Relaxed crystal structures

Mn3HgB (Pm-3m), relaxed in r2SCAN:
{"group": "Pm-3m", "cell": {"a": 4.125}, "sites": [["Mn", "3c", 0, 0.5, 0.5], ["Hg", "1a", 0, 0, 0], ["B", "1b", 0.5, 0.5, 0.5]]}

Mn3AlN (Pm-3m), relaxed in r2SCAN:
{"group": "Pm-3m", "cell": {"a": 3.933}, "sites": [["Mn", "3c", 0, 0.5, 0.5], ["Al", "1a", 0, 0, 0], ["N", "1b", 0.5, 0.5, 0.5]]}
